Relaxed structures from a DFT study of Co on Au's site at the coherent twin boundary on (111) in Au (Fm-3m)

They can include metastable forms and reference structures, such as a clean host or a free molecule. Learned potentials proposed many of the starting structures, and made any amorphous part.

A guest at one site (Au167Co, net moment 2.1 μB), relaxed in r2SCAN:
168
Lattice="8.7494 -5.0515 0 0 10.1029 0 0 0 33.4003" pbc="T T T"
Au 2.916 0.03 0.018
Au 1.484 2.511 0.018
Au 4.349 2.511 0.018
Au 5.833 -3.368 2.352
Au 1.482 -0.8 2.352
Au 4.351 -0.8 2.352
Au 7.291 -0.842 2.352
Au 0.048 1.684 2.352
Co 2.916 1.684 2.353
Au 5.785 1.684 2.352
Au 1.482 4.168 2.352
Au 4.35 4.168 2.352
Au 7.291 4.209 2.352
Au 0 6.735 2.352
Au 2.916 6.736 2.352
Au 7.298 -4.206 4.722
Au 5.826 -1.679 4.722
Au 8.742 -1.68 4.731
Au 7.284 0.846 4.722
Au 1.484 0.857 4.687
Au 4.349 0.857 4.687
Au 2.916 3.338 4.687
Au 5.84 3.372 4.731
Au 1.459 5.885 4.722
Au 4.374 5.885 4.722
Au 0.007 8.423 4.722
Au 2.916 8.411 4.731
Au 7.29 -2.525 7.119
Au 0.004 0.002 7.109
Au 2.916 0.002 7.109
Au 5.829 0.002 7.109
Au 8.748 0.001 7.119
Au 1.46 2.525 7.109
Au 4.373 2.525 7.109
Au 7.292 2.526 7.119
Au 2.916 5.047 7.109
Au 5.834 5.052 7.119
Au 1.458 7.576 7.119
Au 4.375 7.576 7.119
Au 7.292 -4.21 9.512
Au 2.916 -1.683 9.511
Au 5.833 -1.683 9.512
Au 1.459 0.842 9.508
Au 4.374 0.842 9.508
Au 7.291 0.842 9.512
Au 0.001 3.367 9.511
Au 2.916 3.367 9.508
Au 5.832 3.367 9.511
Au 1.459 5.893 9.512
Au 4.374 5.893 9.512
Au 0 8.42 9.512
Au 5.833 -3.368 11.898
Au 1.458 -0.841 11.896
Au 4.375 -0.841 11.896
Au 7.291 -0.842 11.896
Au 0 1.684 11.896
Au 2.916 1.684 11.895
Au 5.833 1.684 11.896
Au 1.459 4.209 11.896
Au 4.374 4.209 11.896
Au 7.291 4.209 11.896
Au 0 6.735 11.898
Au 2.916 6.736 11.896
Au 4.375 -2.525 14.282
Au 7.292 -2.526 14.282
Au 0 0 14.282
Au 2.916 0 14.281
Au 5.833 0 14.282
Au 1.459 2.526 14.281
Au 4.374 2.526 14.281
Au 7.291 2.526 14.282
Au 0 5.051 14.282
Au 2.916 5.051 14.282
Au 5.833 5.051 14.282
Au 1.458 7.578 14.282
Au 7.291 -4.209 16.667
Au 2.916 -1.684 16.667
Au 5.833 -1.684 16.667
Au 1.458 0.842 16.667
Au 4.374 0.842 16.667
Au 7.291 0.842 16.667
Au 0 3.368 16.667
Au 2.916 3.367 16.667
Au 5.833 3.368 16.667
Au 1.458 5.893 16.667
Au 4.375 5.893 16.667
Au 0 8.419 16.667
Au 5.833 -3.368 19.052
Au 1.458 -0.842 19.052
Au 4.375 -0.842 19.052
Au 7.291 -0.842 19.052
Au 0 1.684 19.052
Au 2.916 1.684 19.052
Au 5.833 1.684 19.052
Au 1.458 4.21 19.052
Au 4.375 4.21 19.052
Au 7.291 4.209 19.052
Au 0 6.735 19.052
Au 2.916 6.735 19.052
Au 4.375 -2.526 21.438
Au 7.291 -2.526 21.438
Au 0 0 21.438
Au 2.916 0 21.438
Au 5.833 0 21.438
Au 1.459 2.526 21.438
Au 4.374 2.526 21.438
Au 7.291 2.526 21.438
Au 0 5.051 21.438
Au 2.916 5.051 21.438
Au 5.833 5.051 21.438
Au 1.458 7.577 21.438
Au 7.291 -4.21 23.834
Au 2.916 -1.683 23.834
Au 5.833 -1.684 23.834
Au 1.458 0.842 23.834
Au 4.375 0.842 23.834
Au 7.291 0.842 23.834
Au 0 3.367 23.834
Au 2.916 3.367 23.834
Au 5.833 3.367 23.834
Au 1.458 5.893 23.834
Au 4.375 5.893 23.834
Au 0 8.419 23.834
Au 4.375 -2.525 26.229
Au 7.292 -2.526 26.229
Au 0.001 0 26.23
Au 2.916 0.001 26.232
Au 5.832 0 26.23
Au 1.459 2.525 26.232
Au 4.374 2.525 26.232
Au 7.29 2.525 26.229
Au 0.001 5.051 26.229
Au 2.916 5.051 26.23
Au 5.832 5.051 26.229
Au 1.458 7.578 26.229
Au 5.833 -3.368 28.612
Au 1.459 -0.841 28.617
Au 4.374 -0.841 28.617
Au 7.292 -0.842 28.613
Au 0.001 1.684 28.617
Au 2.916 1.684 28.62
Au 5.832 1.684 28.617
Au 1.459 4.209 28.617
Au 4.374 4.209 28.617
Au 7.29 4.209 28.613
Au 0 6.735 28.612
Au 2.916 6.736 28.613
Au 2.916 -1.677 31.006
Au 5.835 -1.685 30.996
Au 1.46 0.843 31.007
Au 4.373 0.843 31.007
Au 7.293 0.84 30.996
Au 0.006 3.364 31.006
Au 2.916 3.366 31.007
Au 5.827 3.364 31.006
Au 8.747 3.367 30.996
Au 1.459 5.896 30.996
Au 4.374 5.896 30.996
Au 7.289 5.892 30.996
Au 4.374 -2.517 33.382
Au 7.299 -2.53 33.382
Au 5.84 -0.004 33.373
Au 7.284 2.522 33.382
Au 0.007 5.047 33.382
Au 5.826 5.047 33.382
Au 8.742 5.047 33.373
Au 2.916 5.06 33.373
Au 1.458 7.586 33.382

A guest at one site (Au167Co, net moment 2.1 μB), relaxed in r2SCAN:
168
Lattice="8.7494 -5.0515 0 0 10.1029 0 0 0 33.4003" pbc="T T T"
Au 5.838 -3.371 2.368
Au 1.456 -0.841 2.372
Au 4.376 -0.843 2.36
Au 7.291 -0.84 2.36
Au 0 1.682 2.372
Au 2.911 1.681 2.368
Au 5.831 1.683 2.36
Au 1.458 4.212 2.36
Au 4.373 4.208 2.36
Au 7.293 4.211 2.372
Au 0 6.741 2.368
Au 2.918 6.735 2.36
Au 2.928 -1.691 4.738
Au 5.842 -1.688 4.746
Au 4.366 0.836 4.746
Au 7.29 0.852 4.746
Au 0 3.381 4.738
Au 2.907 3.363 4.746
Au 5.821 3.361 4.738
Au 1.459 5.904 4.746
Au 4.383 5.888 4.746
Au 7.318 -4.225 4.783
Au 1.432 0.827 4.783
Au 0 8.45 4.783
Au 7.325 -2.571 7.128
Au 4.382 -2.53 7.128
Co 0 0 7.128
Au 2.86 -0.007 7.128
Au 5.833 0 7.128
Au 1.424 2.481 7.128
Au 4.367 2.521 7.128
Au 7.313 2.578 7.128
Au 5.889 5.044 7.128
Au 0 5.06 7.128
Au 2.916 5.051 7.128
Au 1.436 7.63 7.128
Au 7.318 -4.225 9.474
Au 2.928 -1.691 9.519
Au 5.842 -1.688 9.51
Au 1.432 0.827 9.474
Au 4.366 0.836 9.51
Au 7.29 0.852 9.51
Au 0 3.381 9.519
Au 2.907 3.363 9.51
Au 5.821 3.361 9.519
Au 1.459 5.904 9.51
Au 4.383 5.888 9.51
Au 0 8.45 9.474
Au 5.838 -3.371 11.888
Au 1.456 -0.841 11.885
Au 4.376 -0.843 11.896
Au 7.291 -0.84 11.896
Au 0 1.682 11.885
Au 2.911 1.681 11.888
Au 5.831 1.683 11.896
Au 1.458 4.212 11.896
Au 4.373 4.208 11.896
Au 7.293 4.211 11.885
Au 0 6.741 11.888
Au 2.918 6.735 11.896
Au 4.375 -2.526 14.281
Au 7.291 -2.526 14.275
Au 0 0 14.272
Au 2.916 0 14.275
Au 5.833 0 14.281
Au 1.458 2.525 14.275
Au 4.374 2.526 14.281
Au 7.291 2.526 14.275
Au 0 5.052 14.281
Au 2.916 5.051 14.281
Au 5.833 5.051 14.275
Au 1.458 7.578 14.275
Au 7.292 -4.21 16.66
Au 2.915 -1.683 16.663
Au 5.834 -1.685 16.663
Au 1.457 0.841 16.66
Au 4.374 0.842 16.663
Au 7.291 0.843 16.663
Au 0 3.366 16.663
Au 2.916 3.367 16.663
Au 5.834 3.368 16.663
Au 1.458 5.895 16.663
Au 4.376 5.893 16.663
Au 0 8.42 16.66
Au 5.833 -3.368 19.048
Au 1.458 -0.842 19.047
Au 4.375 -0.842 19.047
Au 7.291 -0.842 19.047
Au 0 1.683 19.047
Au 2.916 1.684 19.048
Au 5.833 1.684 19.047
Au 1.458 4.21 19.047
Au 4.375 4.209 19.047
Au 7.292 4.21 19.047
Au 0 6.736 19.048
Au 2.917 6.735 19.047
Au 4.376 -2.526 21.433
Au 7.292 -2.525 21.432
Au 0 0 21.433
Au 2.917 -0.001 21.432
Au 5.833 0 21.432
Au 1.458 2.526 21.432
Au 4.374 2.525 21.433
Au 7.29 2.526 21.432
Au 0 5.052 21.433
Au 2.916 5.051 21.432
Au 5.833 5.051 21.432
Au 1.459 7.577 21.432
Au 7.291 -4.209 23.828
Au 2.916 -1.684 23.828
Au 5.834 -1.684 23.828
Au 1.459 0.842 23.828
Au 4.374 0.841 23.828
Au 7.29 0.843 23.828
Au 0 3.367 23.828
Au 2.915 3.368 23.828
Au 5.833 3.368 23.828
Au 1.459 5.894 23.828
Au 4.375 5.892 23.828
Au 0 8.419 23.828
Au 4.376 -2.526 26.224
Au 7.292 -2.525 26.225
Au 0 0 26.224
Au 2.917 -0.001 26.225
Au 5.833 0 26.225
Au 1.458 2.526 26.225
Au 4.374 2.525 26.224
Au 7.29 2.526 26.225
Au 0 5.052 26.224
Au 2.916 5.051 26.225
Au 5.833 5.051 26.225
Au 1.459 7.577 26.225
Au 5.833 -3.368 28.609
Au 1.458 -0.842 28.61
Au 4.375 -0.842 28.609
Au 7.291 -0.842 28.609
Au 0 1.683 28.61
Au 2.916 1.684 28.609
Au 5.833 1.684 28.609
Au 1.458 4.21 28.609
Au 4.375 4.209 28.609
Au 7.292 4.21 28.61
Au 0 6.736 28.609
Au 2.917 6.735 28.609
Au 7.292 -4.21 30.997
Au 2.915 -1.683 30.994
Au 5.834 -1.685 30.994
Au 1.457 0.841 30.997
Au 4.374 0.842 30.994
Au 7.291 0.843 30.994
Au 0 3.366 30.994
Au 2.916 3.367 30.994
Au 5.834 3.368 30.994
Au 1.458 5.895 30.994
Au 4.376 5.893 30.994
Au 0 8.42 30.997
Au 4.375 -2.526 33.376
Au 7.291 -2.526 33.382
Au 0 0 33.385
Au 2.916 0 33.382
Au 5.833 0 33.376
Au 1.458 2.525 33.382
Au 4.374 2.526 33.376
Au 7.291 2.526 33.382
Au 0 5.052 33.376
Au 2.916 5.051 33.376
Au 5.833 5.051 33.382
Au 1.458 7.578 33.382

A guest at one site (Au167Co, net moment 2.1 μB), relaxed in r2SCAN:
168
Lattice="8.7494 -5.0515 0 0 10.1029 0 0 0 33.4003" pbc="T T T"
Au 5.841 -3.372 2.364
Au 1.458 -0.812 2.401
Au 4.382 -0.846 2.356
Au 7.299 -0.847 2.364
Au 0.026 1.669 2.401
Au 2.89 1.669 2.401
Au 5.825 1.68 2.364
Au 1.458 4.218 2.356
Au 4.367 4.205 2.364
Au 7.284 4.205 2.356
Au 0 6.744 2.364
Au 2.916 6.744 2.364
Au 7.339 -4.21 4.735
Au 5.834 -1.684 4.734
Au 2.893 -1.642 4.735
Co 1.458 0.842 4.738
Au 4.326 0.842 4.735
Au 7.291 0.842 4.733
Au 0.024 3.326 4.735
Au 2.892 3.326 4.735
Au 5.832 3.367 4.734
Au 1.458 5.894 4.734
Au 4.375 5.893 4.733
Au 0.024 8.461 4.735
Au 4.367 -2.521 7.114
Au 7.283 -2.521 7.126
Au 0.024 0.014 7.08
Au 2.892 0.014 7.08
Au 5.825 0.005 7.114
Au 1.458 2.497 7.08
Au 4.383 2.531 7.126
Au 7.299 2.53 7.114
Au 0 5.043 7.114
Au 2.917 5.043 7.114
Au 5.841 5.056 7.114
Au 1.458 7.568 7.126
Au 7.295 -4.212 9.507
Au 2.917 -1.679 9.507
Au 5.832 -1.683 9.511
Au 1.458 0.842 9.505
Au 4.371 0.839 9.507
Au 7.291 0.842 9.508
Au 0.004 3.366 9.507
Au 2.912 3.366 9.507
Au 5.834 3.368 9.511
Au 1.458 5.892 9.511
Au 4.375 5.893 9.508
Au 0 8.424 9.507
Au 5.833 -3.367 11.894
Au 1.458 -0.842 11.893
Au 4.374 -0.842 11.894
Au 7.291 -0.842 11.894
Au 0 1.684 11.893
Au 2.917 1.684 11.893
Au 5.833 1.684 11.894
Au 1.458 4.209 11.894
Au 4.375 4.21 11.894
Au 7.291 4.21 11.894
Au 0 6.735 11.894
Au 2.916 6.735 11.894
Au 4.374 -2.525 14.279
Au 7.291 -2.526 14.278
Au 0 0 14.278
Au 2.916 0 14.278
Au 5.832 0 14.279
Au 1.458 2.525 14.278
Au 4.375 2.526 14.278
Au 7.292 2.526 14.279
Au 0 5.051 14.279
Au 2.917 5.051 14.279
Au 5.833 5.052 14.279
Au 1.458 7.577 14.278
Au 7.291 -4.209 16.664
Au 2.916 -1.684 16.664
Au 5.833 -1.684 16.664
Au 1.458 0.842 16.663
Au 4.375 0.842 16.664
Au 7.291 0.842 16.664
Au 0 3.368 16.664
Au 2.917 3.368 16.664
Au 5.833 3.368 16.664
Au 1.458 5.893 16.664
Au 4.375 5.893 16.664
Au 0 8.419 16.664
Au 5.833 -3.367 19.05
Au 1.458 -0.841 19.05
Au 4.374 -0.842 19.05
Au 7.291 -0.842 19.05
Au 0.001 1.683 19.05
Au 2.916 1.683 19.05
Au 5.833 1.684 19.05
Au 1.458 4.209 19.05
Au 4.375 4.209 19.05
Au 7.291 4.21 19.05
Au 0 6.735 19.05
Au 2.916 6.735 19.05
Au 4.374 -2.526 21.435
Au 7.291 -2.526 21.435
Au 0 0 21.435
Au 2.917 0 21.435
Au 5.833 0 21.435
Au 1.458 2.526 21.435
Au 4.375 2.526 21.435
Au 7.291 2.526 21.435
Au 0 5.051 21.435
Au 2.917 5.051 21.435
Au 5.833 5.052 21.435
Au 1.458 7.577 21.435
Au 7.291 -4.21 23.831
Au 2.917 -1.684 23.831
Au 5.834 -1.684 23.831
Au 1.458 0.842 23.831
Au 4.375 0.842 23.831
Au 7.291 0.842 23.831
Au 0 3.368 23.831
Au 2.916 3.368 23.831
Au 5.832 3.367 23.831
Au 1.458 5.894 23.831
Au 4.375 5.893 23.831
Au 0 8.419 23.831
Au 4.375 -2.526 26.227
Au 7.292 -2.526 26.228
Au 0 0 26.228
Au 2.916 0 26.228
Au 5.833 0 26.227
Au 1.458 2.526 26.228
Au 4.374 2.525 26.228
Au 7.291 2.526 26.227
Au 0 5.051 26.227
Au 2.916 5.051 26.227
Au 5.833 5.051 26.227
Au 1.458 7.578 26.228
Au 5.834 -3.368 28.612
Au 1.458 -0.841 28.615
Au 4.374 -0.842 28.613
Au 7.292 -0.842 28.612
Au 0.001 1.683 28.615
Au 2.916 1.683 28.615
Au 5.832 1.683 28.612
Au 1.458 4.209 28.613
Au 4.374 4.209 28.612
Au 7.292 4.21 28.613
Au 0 6.736 28.612
Au 2.916 6.736 28.612
Au 7.292 -4.21 31
Au 2.916 -1.683 31
Au 5.834 -1.684 30.995
Au 1.458 0.842 31.003
Au 4.374 0.842 31
Au 7.291 0.842 30.994
Au 0.001 3.367 31
Au 2.916 3.367 31
Au 5.832 3.367 30.995
Au 1.458 5.895 30.995
Au 4.375 5.893 30.994
Au 0 8.42 31
Au 4.377 -2.527 33.378
Au 7.297 -2.529 33.388
Au 0.002 0.001 33.39
Au 2.915 0.001 33.39
Au 5.835 -0.001 33.378
Au 1.458 2.524 33.39
Au 4.369 2.522 33.388
Au 7.289 2.525 33.378
Au 5.831 5.05 33.378
Au 0 5.054 33.378
Au 2.916 5.054 33.378
Au 1.458 7.584 33.388

A guest at one site (Au167Co, net moment 2.1 μB), relaxed in r2SCAN:
168
Lattice="8.7494 -5.0515 0 0 10.1029 0 0 0 33.4003" pbc="T T T"
Au 5.826 -3.364 2.349
Au 7.291 -0.85 2.34
Au 1.433 -0.827 2.304
Au 4.367 -0.838 2.34
Au 0 1.654 2.304
Au 2.924 1.688 2.349
Au 5.84 1.688 2.34
Au 1.458 4.201 2.34
Au 4.382 4.214 2.34
Au 7.317 4.224 2.304
Au 0 6.727 2.349
Au 2.909 6.74 2.34
Au 7.293 -4.211 4.715
Au 2.911 -1.681 4.716
Au 5.831 -1.683 4.725
Au 1.457 0.841 4.715
Au 4.377 0.843 4.725
Au 7.291 0.839 4.725
Au 0 3.361 4.716
Au 2.919 3.369 4.725
Au 5.838 3.371 4.716
Au 1.458 5.891 4.725
Au 4.373 5.895 4.725
Au 0 8.421 4.715
Au 4.375 -2.526 7.12
Au 7.292 -2.526 7.115
Au 0 0 7.113
Au 2.916 0 7.115
Au 5.833 0 7.121
Au 1.458 2.525 7.115
Au 4.375 2.526 7.12
Au 7.291 2.526 7.115
Au 0 5.052 7.12
Au 2.916 5.051 7.121
Au 5.833 5.051 7.115
Au 1.458 7.578 7.115
Au 7.292 -4.21 9.512
Au 2.916 -1.684 9.513
Au 5.834 -1.684 9.514
Au 1.457 0.841 9.512
Au 4.374 0.841 9.514
Au 7.291 0.843 9.514
Au 0 3.368 9.513
Au 2.915 3.367 9.514
Au 5.833 3.368 9.513
Au 1.458 5.895 9.514
Au 4.376 5.893 9.514
Au 0 8.42 9.512
Au 5.833 -3.368 11.899
Au 1.458 -0.842 11.899
Au 4.374 -0.842 11.899
Au 7.291 -0.842 11.899
Au 0 1.684 11.899
Au 2.916 1.684 11.899
Au 5.833 1.684 11.899
Au 1.458 4.209 11.899
Au 4.375 4.209 11.899
Au 7.291 4.21 11.899
Au 0 6.736 11.899
Au 2.917 6.736 11.899
Au 4.375 -2.526 14.285
Au 7.291 -2.526 14.284
Au 0 0 14.284
Au 2.917 0 14.284
Au 5.833 0 14.284
Au 1.458 2.526 14.284
Au 4.375 2.526 14.285
Au 7.291 2.526 14.284
Au 0 5.052 14.285
Au 2.916 5.051 14.284
Au 5.833 5.051 14.284
Au 1.458 7.577 14.284
Au 7.291 -4.21 16.669
Au 2.916 -1.684 16.67
Au 5.833 -1.684 16.67
Au 1.458 0.842 16.669
Au 4.375 0.841 16.67
Au 7.291 0.842 16.67
Au 0 3.367 16.67
Au 2.916 3.368 16.67
Au 5.833 3.368 16.67
Au 1.459 5.894 16.67
Au 4.375 5.893 16.67
Au 0 8.419 16.669
Au 5.832 -3.367 19.055
Au 1.458 -0.842 19.055
Au 4.374 -0.842 19.055
Au 7.291 -0.842 19.055
Au 0 1.683 19.055
Au 2.917 1.684 19.055
Au 5.833 1.684 19.055
Au 1.458 4.209 19.055
Au 4.375 4.21 19.055
Au 7.292 4.21 19.055
Au 0 6.735 19.055
Au 2.916 6.735 19.055
Au 4.375 -2.526 21.44
Au 7.291 -2.526 21.44
Au 0 0 21.441
Au 2.916 0 21.44
Au 5.833 0 21.44
Au 1.458 2.525 21.44
Au 4.375 2.526 21.44
Au 7.291 2.526 21.44
Au 0 5.052 21.44
Au 2.916 5.051 21.44
Au 5.833 5.052 21.44
Au 1.458 7.577 21.44
Au 7.292 -4.21 23.839
Au 2.916 -1.684 23.837
Au 5.833 -1.684 23.836
Au 1.458 0.842 23.839
Au 4.374 0.842 23.836
Au 7.291 0.843 23.836
Au 0 3.367 23.837
Au 2.916 3.367 23.836
Au 5.833 3.368 23.837
Au 1.458 5.894 23.836
Au 4.375 5.893 23.836
Au 0 8.42 23.839
Au 4.376 -2.526 26.23
Au 7.292 -2.526 26.235
Au 0 0 26.237
Au 2.916 0 26.235
Au 5.833 0 26.23
Au 1.458 2.525 26.235
Au 4.374 2.525 26.23
Au 7.291 2.526 26.235
Au 0 5.052 26.23
Au 2.916 5.051 26.23
Au 5.834 5.051 26.235
Au 1.458 7.578 26.235
Au 5.838 -3.371 28.623
Au 1.457 -0.841 28.624
Au 4.377 -0.843 28.614
Au 7.291 -0.839 28.614
Au 0 1.682 28.624
Au 2.911 1.681 28.623
Au 5.831 1.683 28.614
Au 1.458 4.212 28.614
Au 4.373 4.208 28.614
Au 7.293 4.211 28.624
Au 0 6.742 28.623
Au 2.919 6.734 28.614
Au 7.317 -4.224 31.035
Au 2.924 -1.688 30.991
Au 5.84 -1.688 31
Au 1.433 0.827 31.035
Au 4.367 0.838 31
Au 7.291 0.85 31
Au 0 3.376 30.991
Au 2.909 3.363 31
Au 5.826 3.363 30.991
Au 1.458 5.902 31
Au 4.382 5.889 31
Au 0 8.449 31.035
Au 7.315 -2.567 33.37
Au 4.375 -2.526 33.37
Co 0 0 33.37
Au 2.868 0 33.37
Au 5.833 0 33.37
Au 1.434 2.484 33.37
Au 4.375 2.526 33.37
Au 7.315 2.567 33.37
Au 0 5.052 33.37
Au 2.916 5.051 33.37
Au 5.881 5.051 33.37
Au 1.434 7.619 33.37
